Relaxed structures: Fm-3m Al(111) on Pnma BaCu2Se2(001)

12 cells of Al(111) on 2 of BaCu2Se2(001), with [01-1] along [010]; the film is strained by −1.0% and −2.4% in the plane and +1.6% along its normal. The learned potential PET-MAD placed the film on the substrate, for up to three pairs of terminations. DFT then relaxed up to 6 Å on each side of the interface, with the rest of the substrate held and the rest of the film rigid, and the same atoms of each slab alone.

The interface (Al72Ba20Cu40Se40), relaxed in r2SCAN+rVV10:
172
Lattice="8.3507 0 0 0 9.5107 0 0 0 53.76" pbc="T T F"
Se 3.129 9.407 7.152
Se 7.304 9.407 7.152
Ba 1.041 2.258 7.378
Ba 5.216 2.258 7.378
Ba 1.041 7.338 8.648
Ba 5.216 7.338 8.648
Se 3.132 4.642 8.734
Se 7.308 4.642 8.734
Cu 3.133 0.481 9.486
Cu 7.309 0.481 9.486
Cu 1.044 4.056 10.143
Cu 5.219 4.056 10.143
Se 1.045 1.542 10.303
Se 5.22 1.542 10.303
Se 3.132 7.985 11.043
Se 7.307 7.985 11.043
Cu 3.132 5.466 11.088
Cu 7.308 5.466 11.088
Cu 1.047 8.923 11.882
Cu 5.222 8.923 11.882
Ba 3.131 2.296 12.548
Ba 7.307 2.296 12.548
Se 1.044 4.961 12.463
Se 5.219 4.961 12.463
Ba 3.131 7.051 14.111
Ba 7.307 7.051 14.111
Se 1.044 0.206 14.195
Se 5.219 0.206 14.195
Cu 1.044 4.232 14.82
Cu 5.219 4.232 14.82
Cu 3.131 0.739 15.551
Cu 7.307 0.739 15.551
Se 3.131 3.241 15.597
Se 7.307 3.241 15.597
Se 1.044 6.269 16.438
Se 5.219 6.269 16.438
Cu 1.044 8.771 16.483
Cu 5.219 8.771 16.483
Cu 3.131 5.279 17.214
Cu 7.307 5.279 17.214
Se 3.131 9.305 17.839
Se 7.307 9.305 17.839
Ba 1.044 2.459 17.924
Ba 5.219 2.459 17.924
Ba 1.044 7.215 19.487
Ba 5.219 7.215 19.487
Se 3.131 4.549 19.571
Se 7.307 4.549 19.571
Cu 3.131 0.523 20.196
Cu 7.307 0.523 20.196
Cu 1.044 4.016 20.927
Cu 5.219 4.016 20.927
Se 1.044 1.514 20.973
Se 5.219 1.514 20.973
Se 3.131 7.997 21.813
Se 7.307 7.997 21.813
Cu 3.131 5.495 21.859
Cu 7.307 5.495 21.859
Cu 1.044 8.987 22.59
Cu 5.219 8.987 22.59
Se 1.044 4.961 23.215
Se 5.219 4.961 23.215
Ba 3.131 2.296 23.299
Ba 7.307 2.296 23.299
Se 1.044 0.206 24.947
Se 5.219 0.206 24.947
Ba 3.131 7.051 24.862
Ba 7.307 7.051 24.862
Cu 1.044 4.232 25.572
Cu 5.219 4.232 25.572
Cu 3.131 0.739 26.303
Cu 7.307 0.739 26.303
Se 3.131 3.241 26.348
Se 7.307 3.241 26.348
Se 1.044 6.269 27.189
Se 5.219 6.269 27.189
Cu 1.044 8.771 27.235
Cu 5.219 8.771 27.235
Cu 3.131 5.279 27.966
Cu 7.307 5.279 27.966
Ba 5.221 2.47 28.623
Se 3.12 9.319 28.603
Se 7.321 9.325 28.606
Ba 1.046 2.507 28.738
Ba 1.054 7.106 30.216
Ba 5.234 7.202 30.17
Se 3.164 4.578 30.333
Se 7.29 4.577 30.329
Cu 3.124 0.57 31.019
Cu 7.29 0.572 31.039
Se 5.204 1.627 31.616
Cu 5.229 4.104 31.611
Se 1.038 1.536 31.747
Se 3.2 7.902 32.48
Se 7.282 7.91 32.485
Cu 1.081 3.728 32.754
Cu 7.278 5.016 32.834
Cu 3.2 5.068 32.831
Cu 1.075 9.094 33.126
Cu 5.274 9.435 33.232
Al 5.259 3.587 33.991
Al 1.082 5.697 34.422
Al 2.584 3.437 34.752
Al 7.944 3.431 34.76
Al 1.095 1.135 35.015
Al 6.628 1.145 35.026
Al 3.91 1.15 35.017
Al 2.483 8.193 34.99
Al 8.053 8.183 35
Al 3.896 5.831 35.081
Al 6.633 5.828 35.082
Al 5.268 8.184 35.26
Al 1.095 4.279 37.042
Al 5.269 1.856 37.343
Al 3.881 4.212 37.289
Al 6.658 4.212 37.293
Al 2.477 1.881 37.364
Al 8.063 1.881 37.365
Al 2.473 6.616 37.371
Al 8.065 6.614 37.374
Al 1.095 8.992 37.383
Al 3.846 9.016 37.415
Al 6.692 9.015 37.415
Al 5.269 6.601 37.48
Al 2.486 0.241 39.703
Al 5.27 0.241 39.703
Al 8.054 0.241 39.703
Al 1.095 2.619 39.703
Al 3.878 2.619 39.703
Al 6.662 2.619 39.703
Al 2.486 4.996 39.703
Al 5.27 4.996 39.703
Al 8.054 4.996 39.703
Al 1.095 7.374 39.703
Al 3.878 7.374 39.703
Al 6.662 7.374 39.703
Al 1.095 1.033 42.035
Al 3.878 1.033 42.035
Al 6.662 1.033 42.035
Al 2.486 3.411 42.035
Al 5.27 3.411 42.035
Al 8.054 3.411 42.035
Al 1.095 5.789 42.035
Al 3.878 5.789 42.035
Al 6.662 5.789 42.035
Al 2.486 8.166 42.035
Al 5.27 8.166 42.035
Al 8.054 8.166 42.035
Al 2.49 1.814 44.362
Al 5.273 1.814 44.362
Al 8.057 1.814 44.362
Al 1.098 4.192 44.362
Al 3.881 4.192 44.362
Al 6.665 4.192 44.362
Al 2.49 6.57 44.362
Al 5.273 6.57 44.362
Al 8.057 6.57 44.362
Al 1.098 8.947 44.362
Al 3.881 8.947 44.362
Al 6.665 8.947 44.362
Al 2.487 0.225 46.707
Al 5.271 0.225 46.707
Al 8.055 0.225 46.707
Al 1.096 2.603 46.707
Al 3.879 2.603 46.707
Al 6.663 2.603 46.707
Al 2.487 4.98 46.707
Al 5.271 4.98 46.707
Al 8.055 4.98 46.707
Al 1.096 7.358 46.707
Al 3.879 7.358 46.707
Al 6.663 7.358 46.707

The strained slab of Fm-3m Al(111) alone (Al72), relaxed in r2SCAN+rVV10:
72
Lattice="8.3507 0 0 0 9.5107 0 0 0 25.6" pbc="T T F"
Al 1.104 1.082 6.921
Al 3.888 1.083 6.921
Al 6.671 1.082 6.921
Al 2.496 3.46 6.921
Al 5.279 3.46 6.921
Al 8.063 3.46 6.921
Al 1.104 5.838 6.921
Al 3.888 5.838 6.921
Al 6.671 5.838 6.921
Al 2.496 8.215 6.921
Al 5.279 8.215 6.921
Al 8.063 8.215 6.921
Al 2.496 1.891 9.309
Al 5.279 1.891 9.309
Al 8.063 1.891 9.309
Al 1.104 4.269 9.309
Al 3.888 4.269 9.309
Al 6.671 4.269 9.309
Al 2.496 6.646 9.309
Al 5.279 6.646 9.309
Al 8.063 6.646 9.309
Al 1.104 9.024 9.309
Al 3.888 9.024 9.309
Al 6.671 9.024 9.309
Al 2.496 0.279 11.633
Al 5.28 0.279 11.633
Al 8.063 0.279 11.633
Al 1.105 2.656 11.633
Al 3.888 2.656 11.633
Al 6.672 2.656 11.633
Al 2.496 5.034 11.633
Al 5.28 5.034 11.633
Al 8.063 5.034 11.633
Al 1.105 7.412 11.633
Al 3.888 7.412 11.633
Al 6.672 7.412 11.633
Al 1.105 1.071 13.966
Al 3.888 1.071 13.966
Al 6.672 1.071 13.966
Al 2.496 3.449 13.966
Al 5.28 3.449 13.966
Al 8.063 3.449 13.966
Al 1.105 5.827 13.966
Al 3.888 5.827 13.966
Al 6.672 5.827 13.966
Al 2.496 8.204 13.966
Al 5.28 8.204 13.966
Al 8.063 8.204 13.966
Al 2.499 1.852 16.293
Al 5.283 1.852 16.293
Al 8.067 1.852 16.293
Al 1.108 4.23 16.293
Al 3.891 4.23 16.293
Al 6.675 4.23 16.293
Al 2.499 6.608 16.293
Al 5.283 6.608 16.293
Al 8.067 6.608 16.293
Al 1.108 8.985 16.293
Al 3.891 8.985 16.293
Al 6.675 8.985 16.293
Al 2.497 0.263 18.637
Al 5.281 0.263 18.637
Al 8.065 0.263 18.637
Al 1.106 2.64 18.637
Al 3.889 2.64 18.637
Al 6.673 2.64 18.637
Al 2.497 5.018 18.637
Al 5.281 5.018 18.637
Al 8.065 5.018 18.637
Al 1.106 7.396 18.637
Al 3.889 7.396 18.637
Al 6.673 7.396 18.637

The interface (Al72Ba20Cu40Se40), relaxed in r2SCAN+rVV10:
172
Lattice="8.3507 0 0 0 9.5107 0 0 0 53.76" pbc="T T F"
Se 1.049 6.055 6.959
Se 5.224 6.055 6.959
Cu 1.041 8.428 7.453
Cu 5.216 8.428 7.453
Cu 3.136 5.602 7.926
Cu 7.311 5.602 7.926
Se 3.13 9.509 8.209
Se 7.306 9.509 8.209
Ba 1.042 2.58 8.46
Ba 5.218 2.58 8.46
Ba 1.044 7.178 10.134
Ba 5.22 7.178 10.134
Se 3.135 4.534 10.152
Se 7.31 4.534 10.152
Cu 3.132 0.508 10.6
Cu 7.307 0.508 10.6
Se 1.044 1.477 11.477
Se 5.219 1.477 11.477
Cu 1.047 3.968 11.486
Cu 5.222 3.968 11.486
Cu 3.131 5.495 12.4
Cu 7.307 5.495 12.4
Se 3.131 7.997 12.354
Se 7.307 7.997 12.354
Cu 1.044 8.987 13.131
Cu 5.219 8.987 13.131
Ba 3.131 2.296 13.841
Ba 7.307 2.296 13.841
Se 1.044 4.961 13.756
Se 5.219 4.961 13.756
Ba 3.131 7.051 15.403
Ba 7.307 7.051 15.403
Se 1.044 0.206 15.488
Se 5.219 0.206 15.488
Cu 1.044 4.232 16.113
Cu 5.219 4.232 16.113
Cu 3.131 0.739 16.844
Cu 7.307 0.739 16.844
Se 3.131 3.241 16.89
Se 7.307 3.241 16.89
Se 1.044 6.269 17.73
Se 5.219 6.269 17.73
Cu 1.044 8.771 17.776
Cu 5.219 8.771 17.776
Cu 3.131 5.279 18.507
Cu 7.307 5.279 18.507
Se 3.131 9.305 19.132
Se 7.307 9.305 19.132
Ba 1.044 2.459 19.216
Ba 5.219 2.459 19.216
Ba 1.044 7.215 20.779
Ba 5.219 7.215 20.779
Se 3.131 4.549 20.864
Se 7.307 4.549 20.864
Cu 3.131 0.523 21.488
Cu 7.307 0.523 21.488
Cu 1.044 4.016 22.22
Cu 5.219 4.016 22.22
Se 1.044 1.514 22.265
Se 5.219 1.514 22.265
Se 3.131 7.997 23.106
Se 7.307 7.997 23.106
Cu 3.131 5.495 23.152
Cu 7.307 5.495 23.152
Cu 1.044 8.987 23.883
Cu 5.219 8.987 23.883
Se 1.044 4.961 24.507
Se 5.219 4.961 24.507
Ba 3.131 2.296 24.592
Ba 7.307 2.296 24.592
Se 1.044 0.206 26.24
Se 5.219 0.206 26.24
Ba 3.131 7.051 26.155
Ba 7.307 7.051 26.155
Cu 1.044 4.232 26.864
Cu 5.219 4.232 26.864
Cu 3.131 0.739 27.596
Cu 7.307 0.739 27.596
Se 3.131 3.241 27.641
Se 7.307 3.241 27.641
Se 1.058 6.246 28.531
Se 5.203 6.246 28.531
Cu 1.045 8.776 28.539
Cu 5.216 8.776 28.539
Cu 7.306 5.283 29.273
Cu 3.131 5.3 29.434
Se 3.13 9.338 29.839
Se 7.306 9.338 29.833
Ba 1.049 2.503 29.926
Ba 5.213 2.503 29.925
Se 7.305 4.612 31.625
Ba 1.028 7.325 31.559
Ba 5.231 7.325 31.56
Se 3.13 4.638 31.786
Se 1.147 1.135 32.752
Se 5.109 1.137 32.752
Cu 7.303 0.294 33.211
Cu 0.827 4.122 33.151
Cu 5.434 4.116 33.152
Cu 3.128 9.353 33.444
Al 7.303 3.406 35.013
Al 3.126 5.734 35.005
Al 7.302 8.091 35.005
Al 0.355 5.769 35.062
Al 5.898 5.768 35.062
Al 0.346 1.017 35.18
Al 5.908 1.017 35.179
Al 1.759 8.105 35.166
Al 4.494 8.104 35.165
Al 1.773 3.394 35.282
Al 4.479 3.394 35.281
Al 3.126 1.059 35.516
Al 1.728 5.002 37.522
Al 4.524 5.001 37.522
Al 7.301 4.963 37.453
Al 0.322 7.356 37.505
Al 3.126 7.36 37.483
Al 5.931 7.355 37.505
Al 1.706 0.209 37.599
Al 4.546 0.209 37.599
Al 7.302 0.224 37.56
Al 0.332 2.61 37.555
Al 5.921 2.609 37.554
Al 3.126 2.628 37.689
Al 1.735 1.858 39.875
Al 4.518 1.858 39.875
Al 7.302 1.858 39.875
Al 0.343 4.235 39.875
Al 3.126 4.235 39.875
Al 5.91 4.235 39.875
Al 1.735 6.613 39.875
Al 4.518 6.613 39.875
Al 7.302 6.613 39.875
Al 0.343 8.991 39.875
Al 3.126 8.991 39.875
Al 5.91 8.991 39.875
Al 0.343 1.065 42.208
Al 3.126 1.065 42.208
Al 5.91 1.065 42.208
Al 1.735 3.443 42.208
Al 4.518 3.443 42.208
Al 7.302 3.443 42.208
Al 0.343 5.821 42.208
Al 3.126 5.821 42.208
Al 5.91 5.821 42.208
Al 1.735 8.198 42.208
Al 4.518 8.198 42.208
Al 7.302 8.198 42.208
Al 1.738 0.284 44.535
Al 4.521 0.284 44.535
Al 7.305 0.284 44.535
Al 0.346 2.662 44.535
Al 3.13 2.662 44.535
Al 5.913 2.662 44.535
Al 1.738 5.04 44.535
Al 4.521 5.04 44.535
Al 7.305 5.04 44.535
Al 0.346 7.417 44.535
Al 3.13 7.417 44.535
Al 5.913 7.417 44.535
Al 1.736 1.874 46.879
Al 4.519 1.874 46.879
Al 7.303 1.874 46.879
Al 0.344 4.251 46.879
Al 3.127 4.251 46.879
Al 5.911 4.251 46.879
Al 1.736 6.629 46.879
Al 4.519 6.629 46.879
Al 7.303 6.629 46.879
Al 0.344 9.007 46.879
Al 3.127 9.007 46.879
Al 5.911 9.007 46.879

The interface (Al72Ba20Cu40Se40), relaxed in r2SCAN+rVV10:
172
Lattice="8.3507 0 0 0 9.5107 0 0 0 53.76" pbc="T T F"
Se 3.151 3.125 6.639
Se 7.327 3.125 6.639
Cu 1.068 4.253 6.825
Cu 5.243 4.253 6.825
Cu 3.134 1.033 7.464
Cu 7.309 1.033 7.464
Se 1.038 6.386 7.824
Se 5.213 6.386 7.824
Cu 1.047 8.759 8.255
Cu 5.222 8.759 8.255
Cu 3.126 5.445 8.512
Cu 7.301 5.445 8.512
Se 3.133 9.28 9.345
Se 7.308 9.28 9.345
Ba 1.046 2.587 9.449
Ba 5.222 2.587 9.449
Se 3.132 4.588 11.009
Se 7.308 4.588 11.009
Ba 1.043 7.135 10.997
Ba 5.219 7.135 10.997
Cu 3.131 0.523 11.667
Cu 7.307 0.523 11.667
Se 1.044 1.514 12.444
Se 5.219 1.514 12.444
Cu 1.044 4.016 12.398
Cu 5.219 4.016 12.398
Cu 3.131 5.495 13.33
Cu 7.307 5.495 13.33
Se 3.131 7.997 13.284
Se 7.307 7.997 13.284
Cu 1.044 8.987 14.061
Cu 5.219 8.987 14.061
Se 1.044 4.961 14.686
Se 5.219 4.961 14.686
Ba 3.131 2.296 14.77
Ba 7.307 2.296 14.77
Ba 3.131 7.051 16.333
Ba 7.307 7.051 16.333
Se 1.044 0.206 16.418
Se 5.219 0.206 16.418
Cu 1.044 4.232 17.042
Cu 5.219 4.232 17.042
Cu 3.131 0.739 17.774
Cu 7.307 0.739 17.774
Se 3.131 3.241 17.819
Se 7.307 3.241 17.819
Se 1.044 6.269 18.66
Se 5.219 6.269 18.66
Cu 1.044 8.771 18.706
Cu 5.219 8.771 18.706
Cu 3.131 5.279 19.437
Cu 7.307 5.279 19.437
Ba 1.044 2.459 20.146
Ba 5.219 2.459 20.146
Se 3.131 9.305 20.061
Se 7.307 9.305 20.061
Ba 1.044 7.215 21.709
Ba 5.219 7.215 21.709
Se 3.131 4.549 21.794
Se 7.307 4.549 21.794
Cu 3.131 0.523 22.418
Cu 7.307 0.523 22.418
Cu 1.044 4.016 23.149
Cu 5.219 4.016 23.149
Se 1.044 1.514 23.195
Se 5.219 1.514 23.195
Se 3.131 7.997 24.036
Se 7.307 7.997 24.036
Cu 3.131 5.495 24.081
Cu 7.307 5.495 24.081
Cu 1.044 8.987 24.813
Cu 5.219 8.987 24.813
Se 1.044 4.961 25.437
Se 5.219 4.961 25.437
Ba 3.131 2.296 25.522
Ba 7.307 2.296 25.522
Se 1.041 0.241 27.148
Ba 3.133 7.087 27.057
Ba 7.298 7.087 27.057
Se 5.216 0.233 27.155
Cu 1.038 4.202 27.815
Cu 5.215 4.205 27.808
Cu 3.13 0.698 28.557
Cu 7.298 0.695 28.556
Se 3.129 3.203 28.602
Se 7.299 3.2 28.602
Se 1.039 6.334 29.324
Se 5.212 6.297 29.353
Cu 1.036 8.847 29.438
Cu 5.212 8.819 29.451
Cu 3.098 5.279 30.066
Cu 7.327 5.282 30.054
Se 3.131 9.367 30.852
Se 7.293 9.367 30.853
Ba 1.037 2.487 31.026
Ba 5.211 2.492 31.055
Ba 1.037 7.215 32.317
Ba 5.209 7.161 32.348
Se 3.103 4.627 32.414
Se 7.315 4.63 32.403
Al 2.421 4.668 34.909
Al 7.916 4.67 34.901
Al 0.989 2.336 35.378
Al 3.769 2.288 35.413
Al 6.561 2.291 35.411
Al 2.359 9.411 35.366
Al 5.166 9.421 35.379
Al 7.968 9.409 35.362
Al 5.167 4.664 35.479
Al 3.746 7.04 35.529
Al 6.585 7.037 35.54
Al 0.989 6.968 35.615
Al 0.987 0.693 37.753
Al 3.769 0.686 37.767
Al 6.556 0.686 37.765
Al 2.374 3.072 37.766
Al 5.163 3.062 37.796
Al 7.95 3.071 37.766
Al 0.987 5.4 37.799
Al 3.756 5.428 37.805
Al 6.567 5.427 37.809
Al 2.381 7.826 37.831
Al 5.162 7.825 37.83
Al 7.946 7.826 37.832
Al 2.379 1.439 40.121
Al 5.163 1.439 40.121
Al 7.946 1.439 40.121
Al 0.987 3.816 40.121
Al 3.771 3.816 40.121
Al 6.555 3.816 40.121
Al 2.379 6.194 40.121
Al 5.163 6.194 40.121
Al 7.946 6.194 40.121
Al 0.987 8.572 40.121
Al 3.771 8.572 40.121
Al 6.555 8.572 40.121
Al 0.987 2.231 42.454
Al 3.771 2.231 42.454
Al 6.555 2.231 42.454
Al 2.379 4.609 42.454
Al 5.163 4.609 42.454
Al 7.946 4.609 42.454
Al 0.987 6.987 42.454
Al 3.771 6.987 42.454
Al 6.555 6.987 42.454
Al 2.379 9.364 42.454
Al 5.163 9.364 42.454
Al 7.946 9.364 42.454
Al 0.991 0.635 44.781
Al 3.774 0.635 44.781
Al 6.558 0.635 44.781
Al 2.382 3.012 44.781
Al 5.166 3.012 44.781
Al 7.949 3.012 44.781
Al 0.991 5.39 44.781
Al 3.774 5.39 44.781
Al 6.558 5.39 44.781
Al 2.382 7.768 44.781
Al 5.166 7.768 44.781
Al 7.949 7.768 44.781
Al 2.38 1.423 47.125
Al 5.164 1.423 47.125
Al 7.947 1.423 47.125
Al 0.989 3.8 47.125
Al 3.772 3.8 47.125
Al 6.556 3.8 47.125
Al 2.38 6.178 47.125
Al 5.164 6.178 47.125
Al 7.947 6.178 47.125
Al 0.989 8.556 47.125
Al 3.772 8.556 47.125
Al 6.556 8.556 47.125
